Relaxed structures from a DFT study of randomly placed P atoms on Si sites in CoSi2 (Fm-3m); 5.8 per 100 lattice sites, or 9% of the Si sites

They can include metastable forms, forms that only their symmetry keeps from distorting, and reference structures, such as a clean host or a free molecule. Many lattices were held, and may come from another functional. Learned potentials proposed many of the starting structures, and made any amorphous part.

A periodic cell (69 Co, 12 P and 126 Si atoms), relaxed in PBEsol with the lattice free:
207
Lattice="5.3035 -7.981 7.9789 -10.5815 -7.9597 -2.6554 7.9174 -7.9482 -10.5804" pbc="T T T"
Si -1.368 -14.556 -11.883
Co -0.01 -15.89 -10.589
Co 2.665 -13.235 -10.599
Co 5.234 -10.633 -10.647
Co -2.653 -13.157 -10.484
Si -1.324 -17.253 -9.274
Si 1.301 -17.227 -9.251
Si -3.961 -14.629 -9.263
Si -1.341 -14.607 -9.251
Si 1.332 -14.582 -9.262
Si 1.351 -11.929 -9.253
Si 6.549 -11.921 -9.267
Si 3.957 -9.283 -9.261
Si 6.594 -9.305 -9.29
Si 3.952 -14.577 -9.239
P -1.266 -11.93 -9.241
Si 3.968 -11.937 -9.219
Co -5.252 -13.236 -7.977
Co -0.019 -13.243 -7.963
Co -2.618 -10.653 -7.979
Co 7.953 -10.645 -7.983
Co -0.011 -18.565 -7.919
Co -2.649 -15.942 -7.935
Co 2.645 -15.919 -7.928
Co 5.286 -13.27 -7.914
Co 2.649 -10.605 -7.92
Co 5.303 -7.971 -7.944
Si 1.305 -19.897 -6.598
Si -1.334 -17.252 -6.591
Si 3.976 -17.263 -6.62
Si 1.321 -17.244 -6.6
Si -3.975 -14.603 -6.615
Si -1.324 -14.608 -6.609
Si 1.302 -14.589 -6.611
Si 3.966 -14.61 -6.583
Si 6.583 -14.61 -6.597
Si -6.587 -11.975 -6.629
Si -1.339 -11.984 -6.588
Si 6.631 -11.958 -6.602
Si -3.956 -11.946 -6.586
Si 1.313 -11.935 -6.605
Si 3.963 -11.94 -6.587
Si 9.239 -11.896 -6.564
Si -3.96 -9.31 -6.633
P -1.355 -9.303 -6.624
Si 1.348 -9.276 -6.601
Si 3.993 -9.293 -6.598
Si 6.622 -9.313 -6.622
Si 3.973 -6.632 -6.616
Co 2.645 -18.572 -5.286
Co 5.307 -15.962 -5.272
Co -0.009 -15.926 -5.269
Co -2.659 -13.283 -5.273
Co 2.627 -13.265 -5.279
Co 7.974 -13.318 -5.301
Co -5.329 -10.593 -5.324
Co -0.064 -10.574 -5.329
Co 5.312 -10.632 -5.273
Co -2.641 -7.972 -5.311
Co 2.658 -7.955 -5.282
Si 1.332 -19.898 -3.954
Si 3.944 -19.896 -3.961
Si 1.317 -14.599 -3.951
Si 3.963 -14.606 -3.962
Si 6.629 -11.968 -3.954
Si -6.622 -11.947 -3.963
Si -3.991 -11.947 -3.957
Si -1.326 -11.949 -3.958
Si 1.289 -11.924 -3.978
Si -9.271 -9.295 -3.978
Si -3.961 -9.338 -3.978
Si 1.305 -9.287 -3.973
Si 3.97 -9.297 -3.959
P -3.974 -6.698 -4.004
Si 1.314 -6.658 -3.967
Si -1.316 -6.611 -3.972
Si 3.984 -6.627 -3.971
P 1.33 -3.964 -3.956
Si 6.577 -19.928 -3.921
Si -1.312 -17.271 -3.932
Si 1.308 -17.26 -3.944
Si 3.969 -17.264 -3.944
Si 6.612 -17.289 -3.926
Si 9.252 -17.206 -3.934
Si -3.97 -14.614 -3.941
Si -1.331 -14.598 -3.942
Si 6.617 -14.617 -3.945
Si 9.243 -14.589 -3.877
Si 11.89 -14.585 -3.936
Si 3.971 -11.956 -3.949
Si 9.261 -11.957 -3.933
Si -6.636 -9.308 -3.929
Si -1.34 -9.281 -3.929
Si 6.614 -9.3 -3.936
Co -5.26 -7.95 -2.695
Co -2.793 -5.261 -2.734
Co 2.614 -5.276 -2.675
Co 0.021 -18.615 -2.566
Co 5.268 -18.617 -2.579
Co -2.638 -15.929 -2.603
Co 2.636 -15.926 -2.626
Co 7.912 -15.941 -2.587
Co 13.205 -15.913 -2.608
Co -5.303 -13.276 -2.626
Co -0.003 -13.264 -2.621
Co 5.295 -13.292 -2.625
Co 10.583 -13.267 -2.583
Co -7.977 -10.651 -2.604
Co -2.648 -10.622 -2.628
Co 2.624 -10.617 -2.643
Co 7.94 -10.631 -2.61
Co 5.278 -7.956 -2.625
Co -0.03 -7.945 -2.628
Si -1.326 -3.984 -1.375
P 1.289 -19.886 -1.267
Si -1.34 -17.275 -1.3
Si 6.601 -17.267 -1.254
Si 1.335 -17.239 -1.285
Si 3.959 -17.229 -1.32
Si -3.94 -14.562 -1.286
Si -1.308 -14.605 -1.281
Si 1.304 -14.609 -1.295
Si 3.976 -14.614 -1.296
Si 6.583 -14.621 -1.258
Si 9.258 -14.616 -1.264
Si -3.948 -11.96 -1.291
Si 6.61 -11.962 -1.296
Si -6.602 -11.946 -1.301
Si -1.307 -11.92 -1.313
Si 1.326 -11.946 -1.299
Si 3.967 -11.939 -1.316
Si 9.247 -11.949 -1.263
Si -6.605 -9.281 -1.326
Si -3.969 -9.286 -1.315
Si -1.319 -9.302 -1.286
Si 1.289 -9.3 -1.337
Si 3.958 -9.297 -1.308
Si 6.612 -9.283 -1.299
Si -9.265 -9.237 -1.333
Si -3.972 -6.664 -1.309
Si -6.604 -6.629 -1.339
Si -1.364 -6.586 -1.342
Si 1.316 -6.627 -1.327
Si 3.935 -6.636 -1.309
P -3.981 -4 -1.288
Si 1.307 -3.958 -1.342
Si 11.916 -14.569 -1.249
Co 2.662 -13.288 0.02
Co -5.293 -10.612 0.008
Co 5.295 -10.612 0.024
Co 2.587 -8 0.029
Co -2.637 -7.938 0.008
Co 0 -5.259 -0.003
Co -0.031 -15.986 0.071
Co 5.236 -15.969 0.101
Co 7.921 -13.29 0.054
Co -2.565 -13.226 0.086
Co 0.01 -10.619 0.105
Si -3.933 -14.596 1.348
Si 1.341 -14.631 1.319
Si 1.363 -11.99 1.315
Si -6.624 -11.95 1.325
Si -3.994 -11.93 1.339
Si 3.979 -11.932 1.349
Si 6.613 -11.927 1.344
Si -3.943 -9.306 1.335
P 1.317 -9.282 1.339
Si 3.989 -9.275 1.337
Si -1.297 -6.627 1.338
Si 1.3 -6.62 1.288
Si 3.942 -6.64 1.334
P 1.313 -3.996 1.32
P -1.324 -17.285 1.366
Si -1.293 -14.604 1.383
Si 6.607 -14.614 1.388
Si 3.986 -14.548 1.388
P -1.256 -11.966 1.383
Si 9.219 -11.961 1.382
Si 6.622 -9.298 1.369
Si -1.338 -9.233 1.351
Co -2.567 -10.669 2.638
Co 2.585 -10.58 2.635
Co 2.565 -5.302 2.646
Co -2.607 -15.982 2.655
Co -5.287 -13.276 2.651
Co 0.073 -13.278 2.72
Co 5.327 -13.215 2.736
Co 0.076 -7.966 2.672
Co 5.29 -7.93 2.661
Co 7.931 -10.626 2.764
P 1.326 -11.883 3.923
Si -3.971 -14.621 3.974
Si -1.341 -14.619 4.001
Si -3.955 -11.959 3.973
Si -1.333 -11.979 4.042
Si 3.923 -11.92 3.977
Si -1.271 -9.33 4
Si 1.32 -9.291 4.042
Si 3.957 -9.271 3.976
Si 6.57 -9.247 3.995
P 1.339 -6.635 3.97
Si 3.975 -6.604 3.971
Co -2.662 -13.299 5.324
Co 0.083 -10.711 5.349
Co 5.296 -10.64 5.273
Co 2.62 -7.909 5.282
Si 3.96 -9.283 6.62

A periodic cell (69 Co, 12 P and 126 Si atoms), relaxed in PBEsol with the lattice free:
207
Lattice="7.9777 7.9675 -5.3078 -10.6098 7.9432 -2.6497 0.0004 7.9344 13.2203" pbc="T T T"
Si -3.971 14.591 -6.643
Si -1.301 14.567 -6.632
Co 0.061 10.662 -5.371
Co -2.656 13.275 -5.303
Si 3.994 6.613 -3.989
Si -3.97 9.276 -3.978
Si -1.29 9.311 -3.999
Si 1.307 9.307 -4.031
P 3.994 9.294 -3.986
Si 6.708 9.285 -3.991
Si -6.622 11.925 -3.985
Si -3.971 11.936 -3.987
Si -1.309 11.941 -3.987
Si 3.982 11.945 -3.983
Si -3.977 14.613 -4.001
Si -1.308 14.583 -3.976
Si 1.347 14.562 -3.999
Si 1.351 11.924 -3.946
Co 2.665 5.321 -2.653
Co -5.303 7.943 -2.653
Co 5.297 8.012 -2.71
Co 2.675 10.543 -2.658
Co -2.641 10.609 -2.672
Co -5.299 13.272 -2.685
Co 0.024 13.254 -2.653
Co -2.632 15.916 -2.654
Co 0.056 8.012 -2.626
Co -7.943 10.603 -2.648
Si 3.991 6.665 -1.358
Si -3.977 11.932 -1.352
Si -3.968 14.583 -1.35
Si -1.301 3.95 -1.317
Si -3.921 3.959 -1.342
Si 1.341 3.978 -1.33
Si -6.638 6.629 -1.33
Si -3.978 6.607 -1.328
Si -1.298 6.641 -1.331
Si 1.339 6.616 -1.319
Si -9.273 9.267 -1.322
Si -6.628 9.271 -1.324
Si -3.976 9.276 -1.337
Si -1.37 9.271 -1.334
P 1.359 9.287 -1.346
Si 4.034 9.287 -1.328
Si 6.65 9.294 -1.33
Si -6.617 11.936 -1.345
Si -1.314 11.927 -1.339
Si 3.995 11.913 -1.318
Si 1.358 11.95 -1.333
Si -1.303 14.584 -1.331
Si 1.35 14.583 -1.329
Si -3.904 17.242 -1.306
Si -1.289 17.235 -1.334
Co -5.342 5.227 -0.058
Co 0.04 10.563 -0.068
Co -5.341 15.925 -0.051
Co -2.673 2.604 0.033
Co 0.01 5.303 0.007
Co -7.958 7.932 -0.007
Co -2.658 7.932 0.001
Co 2.652 8.026 -0.018
Co -5.301 10.606 -0.014
Co -2.646 13.254 -0.022
Co 2.676 13.251 0.01
Co 0.031 15.911 0.002
Co -2.579 18.604 0.023
Co 5.287 10.566 0.064
P -6.622 14.602 1.212
P -1.271 19.921 1.222
Si -1.324 3.969 1.322
Si 1.34 3.983 1.332
Si -3.996 6.59 1.298
Si -1.327 6.622 1.342
Si 1.329 6.648 1.313
Si 3.974 6.624 1.251
Si -9.278 9.261 1.323
Si -6.627 9.259 1.308
Si -3.99 9.267 1.307
Si -1.328 9.276 1.308
Si 1.284 9.271 1.317
P 3.966 9.272 1.315
Si -9.276 11.922 1.305
Si -6.639 11.895 1.301
Si -1.304 11.912 1.285
Si 1.348 11.894 1.308
Si 6.641 11.928 1.331
Si -4.001 11.959 1.307
Si -3.959 14.593 1.281
Si -1.3 14.562 1.305
Si 1.365 14.599 1.329
Si 3.99 14.601 1.33
Si -3.958 17.233 1.3
Si -1.313 17.193 1.32
Si 1.334 17.263 1.312
Si 3.978 11.945 1.351
Co 2.684 5.345 2.647
Co -5.306 7.922 2.627
Co -7.951 10.592 2.638
Co -2.671 10.621 2.612
Co 0.036 13.237 2.615
Co -5.396 13.351 2.596
Co -2.653 15.884 2.628
Co -0.075 18.659 2.609
Co -2.548 21.108 2.631
Co 0.003 2.654 2.657
Co -2.669 5.274 2.654
Co 0.016 7.976 2.688
Co 2.662 10.513 2.654
Co 5.317 13.253 2.661
Co 2.688 15.978 2.673
Co -5.307 18.527 2.666
Si -3.988 9.267 3.94
Si -9.262 11.93 3.939
Si -6.627 11.912 3.937
Si -1.291 11.897 3.941
Si 1.346 11.933 3.949
Si -4.006 11.95 3.92
P -6.656 14.568 3.949
Si -1.298 14.553 3.942
Si 1.351 14.582 3.945
Si -1.327 17.201 3.933
Si 1.275 17.275 3.926
Si -3.993 19.864 3.948
Si -1.352 3.947 4
Si -3.99 6.61 3.976
Si -1.344 6.612 3.97
Si 1.278 6.574 3.968
P 1.365 9.226 3.961
Si -6.629 9.25 3.955
Si -1.388 9.274 3.952
Si 4.026 9.287 4.002
Si 3.977 11.909 3.968
Si 6.61 11.916 3.984
Si -3.944 14.55 3.951
Si 3.97 14.554 3.959
Si 6.669 14.561 3.966
Si -6.64 17.212 3.971
Si -3.993 17.181 3.977
P -1.329 19.852 4.024
Co 2.696 7.882 5.237
Co 0.06 10.519 5.234
Co 5.302 15.923 5.228
Co 2.691 18.562 5.225
Co -0.023 5.282 5.309
Co -2.662 7.943 5.295
Co -5.309 10.607 5.262
Co -2.621 13.214 5.261
Co 2.655 13.238 5.291
Co -7.908 13.302 5.297
Co -5.376 15.792 5.288
Co 0.019 15.908 5.257
Co -2.643 18.547 5.253
Co 0.028 21.114 5.269
P 1.367 19.848 6.545
Si -1.341 6.624 6.637
Si 1.297 6.619 6.603
Si 1.351 9.229 6.593
Si -3.989 9.28 6.569
Si -1.316 9.26 6.61
Si -6.601 11.906 6.591
Si -3.964 11.921 6.596
Si -1.301 11.881 6.591
Si 1.33 11.894 6.6
Si 3.955 11.907 6.628
Si -9.308 14.548 6.621
Si -3.907 14.564 6.592
Si -1.296 14.565 6.58
Si 1.348 14.584 6.605
Si 3.992 14.586 6.586
Si 6.653 14.559 6.569
Si -6.59 17.227 6.61
Si -3.971 17.193 6.58
Si -1.3 17.231 6.587
Si 1.367 17.204 6.561
Si 3.998 17.231 6.571
Si -3.98 19.872 6.592
Si -1.367 19.872 6.624
P -6.642 14.566 6.659
Co 0.015 13.245 7.915
Co 5.311 13.248 7.902
Co -5.315 13.299 7.886
Co -7.953 15.882 7.885
Co -2.612 15.906 7.912
Co 2.703 15.94 7.942
Co -5.287 18.535 7.91
Co 0.038 7.961 7.972
Co 2.617 10.542 7.97
Co -2.68 10.566 7.952
Si -1.325 9.267 9.25
Si -6.585 11.924 9.193
Si -1.299 11.905 9.242
Si 3.981 11.918 9.24
Si -3.967 11.977 9.229
Si -3.945 14.581 9.241
Si 1.344 14.591 9.236
Si -6.619 17.212 9.242
P -3.97 9.278 9.254
P 1.341 9.252 9.27
Si 1.333 11.952 9.253
Si -9.255 14.554 9.253
Si -6.641 14.556 9.287
Si -1.289 14.589 9.256
Co 0.049 10.545 10.55
Co -2.613 13.24 10.57
Co -10.593 15.853 10.553
Si -1.318 9.249 11.891
Si 1.349 9.255 11.931

A periodic cell (69 Co, 12 P and 126 Si atoms), relaxed in PBEsol with the lattice free:
207
Lattice="10.609 -2.6605 7.954 2.6465 13.2514 -0.0095 -5.312 2.6446 13.2616" pbc="T T T"
Si 1.325 1.324 1.292
Si 1.31 3.942 1.326
P 1.331 6.621 1.314
Si 1.34 9.316 1.318
P 3.974 11.93 1.387
Co 2.623 5.328 2.597
Co 2.69 10.631 2.638
Co 2.597 -0.013 2.675
Co 0.034 2.59 2.688
Si 3.961 3.953 3.928
Si 3.97 6.627 3.949
Si 6.623 9.285 3.939
Si -1.365 1.308 3.989
P 1.315 1.292 3.975
Si 4.009 1.307 3.961
Si 1.318 4.015 3.962
Si 1.33 6.626 4
Si 6.61 6.631 3.96
Si 1.337 9.281 3.957
Si 3.988 9.265 3.979
Si 1.32 11.927 3.968
Si 4.001 11.865 4.041
Si 6.61 11.911 3.994
Co 2.608 2.601 5.231
Co 5.306 0 5.314
Co 7.972 2.67 5.322
Co -0.003 5.31 5.313
Co 5.281 5.274 5.261
Co 2.657 7.952 5.301
Co 7.907 7.996 5.325
Co -0.012 10.601 5.281
Co 2.684 13.258 5.274
Co 5.336 10.54 5.374
Si 6.635 -1.333 6.634
Si -1.322 1.319 6.618
Si 3.955 1.325 6.62
Si 9.292 1.324 6.643
Si 3.956 3.946 6.589
Si -1.326 3.972 6.633
Si 1.32 3.952 6.604
Si 6.612 3.97 6.627
Si 9.287 4.008 6.637
Si 1.317 6.642 6.64
Si 3.989 6.619 6.618
Si 6.607 6.586 6.576
Si 9.26 6.636 6.62
Si 1.306 9.274 6.595
P 6.626 9.254 6.646
Si 9.311 9.298 6.605
Si 1.327 11.923 6.618
Si 3.958 11.9 6.65
Si 6.621 11.963 6.635
Si 1.324 1.323 6.656
Si 6.648 1.316 6.65
Si -1.313 6.64 6.653
Si 3.945 9.254 6.661
Co 5.287 2.638 7.947
Co 2.652 5.29 7.924
Co 10.604 7.956 7.934
Co 7.912 10.568 7.914
Co 0.005 13.257 7.942
Co 2.633 0.001 7.972
Co 7.99 -0.034 7.971
Co -0.006 2.634 7.965
Co 10.632 2.679 7.981
Co 7.911 5.336 7.975
Co 5.369 7.945 7.959
Co 0.019 7.994 8.008
Co 2.603 10.56 7.997
Si 1.331 3.966 9.235
Si 9.311 -1.378 9.286
Si -1.313 1.309 9.305
Si 1.321 1.321 9.308
Si 3.964 1.334 9.289
Si 6.635 1.306 9.271
Si 9.308 1.302 9.299
Si -1.338 3.946 9.295
Si 6.623 3.933 9.277
Si 3.977 3.979 9.267
Si 9.241 3.976 9.271
Si -1.316 6.614 9.296
Si 1.309 6.573 9.273
Si 3.948 6.635 9.254
P 6.621 6.622 9.264
Si 9.318 6.615 9.272
Si -1.384 9.28 9.287
P 1.31 9.283 9.293
Si 4.006 9.267 9.282
Si 6.614 9.316 9.323
Si 9.252 9.256 9.262
Si 11.913 9.261 9.273
Si -1.289 11.921 9.271
Si 3.957 11.922 9.266
Si 6.612 11.921 9.272
Si 9.262 11.903 9.259
Si 1.327 11.959 9.295
Co 5.302 -0.009 10.594
Co -2.683 2.59 10.64
Co 7.967 2.631 10.605
Co 2.634 2.69 10.629
Co 0.014 5.245 10.627
Co 5.332 5.345 10.561
Co 10.66 5.258 10.555
Co -2.678 7.926 10.6
Co 7.913 7.899 10.566
Co 2.603 7.971 10.562
Co 0.015 10.569 10.591
Co 5.262 10.633 10.647
Co 10.586 10.573 10.585
Co 2.679 13.228 10.668
P -1.362 14.541 11.843
Si 3.973 1.312 11.918
Si 6.637 1.308 11.923
Si 9.289 1.3 11.937
Si -3.998 3.982 11.92
Si -1.364 3.961 11.94
P 1.317 3.967 11.876
Si 4.029 3.985 11.911
Si 6.648 3.982 11.919
Si 9.297 3.973 11.925
Si -1.332 6.608 11.925
Si 1.315 6.637 11.92
Si 3.932 6.596 11.913
Si 9.292 6.599 11.899
Si 3.95 9.243 11.926
Si 9.254 9.249 11.912
Si -1.343 9.251 11.926
Si 6.607 9.25 11.929
Si -1.353 11.874 11.933
P 3.975 11.918 11.934
Si 6.662 11.917 11.925
Si 9.271 11.909 11.918
Si 1.257 11.953 11.943
Si -1.274 1.349 11.973
Si 1.348 1.339 11.956
Si 6.628 6.613 11.967
Si 1.328 9.287 11.957
Co 5.317 2.642 13.234
Co 2.571 5.202 13.242
Co -2.678 5.297 13.246
Co 0.006 7.948 13.246
Co 5.258 7.919 13.247
Co 2.668 10.658 13.224
Co 5.276 13.192 13.224
Co -0.1 13.348 13.247
Co -2.579 15.79 13.242
Co 7.944 -0.011 13.265
Co 0.089 2.744 13.288
Co 7.977 5.303 13.267
Co -2.693 10.549 13.282
Co 7.942 10.58 13.252
Si 3.968 1.313 14.531
Si 6.601 9.256 14.548
Si 1.296 11.96 14.549
Si 1.344 1.289 14.584
Si 6.627 1.32 14.587
Si -1.381 3.968 14.591
Si 4 3.951 14.568
Si 6.646 3.964 14.579
Si -1.328 6.614 14.571
Si 1.319 6.635 14.566
Si 3.936 6.59 14.565
Si 6.619 6.621 14.585
Si 9.271 6.641 14.609
Si -1.301 9.26 14.572
Si 1.336 9.297 14.563
Si 3.966 9.279 14.577
Si 9.27 9.261 14.58
Si -1.344 11.901 14.566
Si 3.985 11.903 14.631
Si 6.616 11.903 14.587
Si 9.258 11.926 14.579
Si 1.345 14.614 14.572
P 1.362 3.957 14.658
Co 5.254 0.036 15.935
Co 2.661 2.633 15.919
Co 7.966 2.635 15.924
Co 0.033 5.248 15.875
Co 5.288 5.285 15.893
Co 2.632 7.949 15.894
Co 7.903 7.985 15.948
Co -0.004 10.612 15.88
Co 2.633 13.259 15.892
Co 5.319 10.552 15.961
Si 1.293 1.327 17.24
P 3.959 1.334 17.219
Si 6.659 1.302 17.242
Si 6.606 3.942 17.226
Si 3.969 4.002 17.244
Si 1.322 6.609 17.226
Si 3.969 6.635 17.228
Si 6.6 6.585 17.231
Si 3.904 9.284 17.246
P 6.622 9.268 17.245
Si 3.963 11.928 17.242
Si 6.629 11.914 17.233
Si 9.259 11.91 17.181
Si 1.341 3.965 17.285
Co 5.253 2.598 18.533
Co 5.311 7.997 18.529
Co 7.948 10.557 18.536
Co 5.336 13.289 18.518
Si 6.606 6.615 19.843
Si 4.002 1.281 19.941
Si 6.593 3.957 19.878
Si 6.624 9.26 19.915
Si 6.605 11.905 19.86
